Relaxed crystal structures

BaCuSbF (P4/nmm), relaxed in r2SCAN+rVV10:
{"group": "P4/nmm", "origin": 2, "cell": {"a": 4.454, "c": 9.028}, "sites": [["F", "2a", 0.75, 0.25, 0], ["Cu", "2b", 0.75, 0.25, 0.5], ["Ba", "2c", 0.25, 0.25, 0.1594], ["Sb", "2c", 0.25, 0.25, 0.6468]]}

LaCuSbO (P4/nmm), relaxed in r2SCAN+rVV10:
{"group": "P4/nmm", "origin": 2, "cell": {"a": 4.072, "c": 9.749}, "sites": [["O", "2a", 0.75, 0.25, 0], ["Cu", "2b", 0.75, 0.25, 0.5], ["La", "2c", 0.25, 0.25, 0.1247], ["Sb", "2c", 0.25, 0.25, 0.666]]}

KCu4Sb2 (R-3m), relaxed in r2SCAN+rVV10:
{"group": "R-3m", "cell": {"a": 4.244, "c": 27.247}, "sites": [["K", "3a", 0, 0, 0], ["Cu", "6c", 0, 0, 0.1443], ["Cu", "6c", 0, 0, 0.4539], ["Sb", "6c", 0, 0, 0.2418]]}

K2CuZnSb2 (P-6m2), relaxed in r2SCAN+rVV10:
{"group": "P-6m2", "cell": {"a": 4.417, "c": 10.53}, "sites": [["K", "2g", 0, 0, 0.2435], ["Cu", "1c", "1/3", "2/3", 0], ["Sb", "1e", "2/3", "1/3", 0], ["Zn", "1f", "2/3", "1/3", 0.5], ["Sb", "1d", "1/3", "2/3", 0.5]]}

NaBaCu2Sb2 (P-3m1), relaxed in r2SCAN+rVV10:
{"group": "P-3m1", "cell": {"a": 4.422, "c": 9.121}, "sites": [["Ba", "1a", 0, 0, 0], ["Na", "1b", 0, 0, 0.5], ["Cu", "2d", "1/3", "2/3", 0.2817], ["Sb", "2d", "1/3", "2/3", 0.7299]]}

KBaCu2Sb2 (P-3m1), relaxed in r2SCAN+rVV10:
{"group": "P-3m1", "cell": {"a": 4.433, "c": 10.165}, "sites": [["Ba", "1a", 0, 0, 0], ["K", "1b", 0, 0, 0.5], ["Cu", "2d", "1/3", "2/3", 0.2443], ["Sb", "2d", "1/3", "2/3", 0.7544]]}

KCaCu2Sb2 (P-3m1), relaxed in r2SCAN+rVV10:
{"group": "P-3m1", "cell": {"a": 4.351, "c": 9.529}, "sites": [["Ca", "1a", 0, 0, 0], ["K", "1b", 0, 0, 0.5], ["Cu", "2d", "1/3", "2/3", 0.213], ["Sb", "2d", "1/3", "2/3", 0.7725]]}

KBaCu2Sb2 (P21/c), relaxed in r2SCAN+rVV10:
{"group": "P2_1/c", "cell": {"a": 11.689, "b": 10.163, "c": 15.349, "beta": 131.02}, "sites": [["K", "4e", 0.1186, 0.0004, 0.4407], ["K", "4e", 0.3685, 0.5, 0.3085], ["Ba", "4e", 0.1308, 0.5005, 0.4341], ["Ba", "4e", 0.3811, 0.4998, 0.8149], ["Cu", "4e", 0.1243, 0.2456, 0.2697], ["Cu", "4e", 0.1255, 0.7421, 0.6049], ["Cu", "4e", 0.3743, 0.2483, 0.1449], ["Cu", "4e", 0.3755, 0.7482, 0.9799], ["Sb", "4e", 0.1244, 0.2399, 0.1034], ["Sb", "4e", 0.1256, 0.7446, 0.7713], ["Sb", "4e", 0.3745, 0.2475, 0.4785], ["Sb", "4e", 0.3754, 0.7474, 0.6462]]}

KBaCu2Sb2 (P4mm), relaxed in r2SCAN+rVV10:
{"group": "P4mm", "cell": {"a": 4.636, "c": 7.545}, "sites": [["Cu", "2c", 0.5, 0, 0], ["Sb", "1a", 0, 0, 0.1852], ["Sb", "1b", 0.5, 0.5, 0.8231], ["Ba", "1b", 0.5, 0.5, 0.3261], ["K", "1a", 0, 0, 0.682]]}

NaCaCu2Sb2 (P4mm), relaxed in r2SCAN+rVV10:
{"group": "P4mm", "cell": {"a": 4.316, "c": 7.088}, "sites": [["Cu", "2c", 0.5, 0, 0], ["Sb", "1a", 0, 0, 0.2234], ["Sb", "1b", 0.5, 0.5, 0.7853], ["Ca", "1b", 0.5, 0.5, 0.3252], ["Na", "1a", 0, 0, 0.6798]]}

KBaCu2Sb2 (Pnnm), relaxed in r2SCAN+rVV10:
{"group": "Pnnm", "cell": {"a": 7.644, "b": 10.111, "c": 4.437}, "sites": [["K", "2a", 0, 0, 0], ["Ba", "2c", 0, 0.5, 0], ["Cu", "4g", 0.3333, 0.2513, 0], ["Sb", "4g", 0.6669, 0.2488, 0]]}
